Relaxed structures: Ni6SiSb

In Ni6SiSb, every Ni atom was replaced by Co, Ru, Pd or Pt. Each began in the structure of Ni6SiSb, and the atoms and the lattice relaxed within its symmetry.

Ni6SiSb (P4/mmm), relaxed in PBEsol (VASP):
{"group": "P4/mmm", "cell": {"a": 3.587, "c": 7.099}, "sites": [["Ni", "1a", 0, 0, 0], ["Ni", "1b", 0, 0, 0.5], ["Ni", "4i", 0, 0.5, 0.232], ["Sb", "1d", 0.5, 0.5, 0.5], ["Si", "1c", 0.5, 0.5, 0]]}

Ni6SiSb (P4/mmm), relaxed in TM (VASP):
{"group": "P4/mmm", "cell": {"a": 3.582, "c": 7.085}, "sites": [["Ni", "1a", 0, 0, 0], ["Ni", "1b", 0, 0, 0.5], ["Ni", "4i", 0, 0.5, 0.233], ["Sb", "1d", 0.5, 0.5, 0.5], ["Si", "1c", 0.5, 0.5, 0]]}

Ni6SiSb (P4/mmm), relaxed in BLYP (SIESTA):
{"group": "P4/mmm", "cell": {"a": 3.7, "c": 7.301}, "sites": [["Ni", "1a", 0, 0, 0], ["Ni", "1b", 0, 0, 0.5], ["Ni", "4i", 0, 0.5, 0.2269], ["Sb", "1d", 0.5, 0.5, 0.5], ["Si", "1c", 0.5, 0.5, 0]]}

Ru6SiSb (P4/mmm), spin-polarized, unstable to distortion according to a learned potential, relaxed in r2SCAN (VASP) (doubtful):
{"group": "P4/mmm", "cell": {"a": 4.138, "c": 6.763}, "sites": [["Ru", "1a", 0, 0, 0], ["Ru", "1b", 0, 0, 0.5], ["Ru", "4i", 0, 0.5, 0.2225], ["Sb", "1d", 0.5, 0.5, 0.5], ["Si", "1c", 0.5, 0.5, 0]]}

Pd6SiSb (P4/mmm), unstable to distortion according to a learned potential, relaxed in r2SCAN (VASP):
{"group": "P4/mmm", "cell": {"a": 3.95, "c": 7.826}, "sites": [["Pd", "1a", 0, 0, 0], ["Pd", "1b", 0, 0, 0.5], ["Pd", "4i", 0, 0.5, 0.235], ["Sb", "1d", 0.5, 0.5, 0.5], ["Si", "1c", 0.5, 0.5, 0]]}

Pt6SiSb (P4/mmm), unstable to distortion according to a learned potential, relaxed in r2SCAN (VASP):
{"group": "P4/mmm", "cell": {"a": 3.992, "c": 7.882}, "sites": [["Pt", "1a", 0, 0, 0], ["Pt", "1b", 0, 0, 0.5], ["Pt", "4i", 0, 0.5, 0.2334], ["Sb", "1d", 0.5, 0.5, 0.5], ["Si", "1c", 0.5, 0.5, 0]]}

Pt6SiSb (P4/mmm), unstable to distortion according to a learned potential, relaxed in TM (VASP):
{"group": "P4/mmm", "cell": {"a": 3.966, "c": 7.828}, "sites": [["Pt", "1a", 0, 0, 0], ["Pt", "1b", 0, 0, 0.5], ["Pt", "4i", 0, 0.5, 0.2353], ["Sb", "1d", 0.5, 0.5, 0.5], ["Si", "1c", 0.5, 0.5, 0]]}

Pt6SiSb (P4/mmm), unstable to distortion according to a learned potential, relaxed in BLYP (SIESTA):
{"group": "P4/mmm", "cell": {"a": 4.154, "c": 7.98}, "sites": [["Pt", "1a", 0, 0, 0], ["Pt", "1b", 0, 0, 0.5], ["Pt", "4i", 0, 0.5, 0.2281], ["Sb", "1d", 0.5, 0.5, 0.5], ["Si", "1c", 0.5, 0.5, 0]]}

Pd6SiSb (P4/mmm), held on the lattice of Ni6SiSb, relaxed in PBEsol (VASP):
{"group": "P4/mmm", "cell": {"a": 3.587, "c": 7.099}, "sites": [["Pd", "1a", 0, 0, 0], ["Pd", "1b", 0, 0, 0.5], ["Pd", "4i", 0, 0.5, 0.2389], ["Sb", "1d", 0.5, 0.5, 0.5], ["Si", "1c", 0.5, 0.5, 0]]}

Pd6SiSb (P4/mmm), held on the lattice of Ni6SiSb, relaxed in r2SCAN (VASP):
{"group": "P4/mmm", "cell": {"a": 3.596, "c": 7.113}, "sites": [["Pd", "1a", 0, 0, 0], ["Pd", "1b", 0, 0, 0.5], ["Pd", "4i", 0, 0.5, 0.2388], ["Sb", "1d", 0.5, 0.5, 0.5], ["Si", "1c", 0.5, 0.5, 0]]}
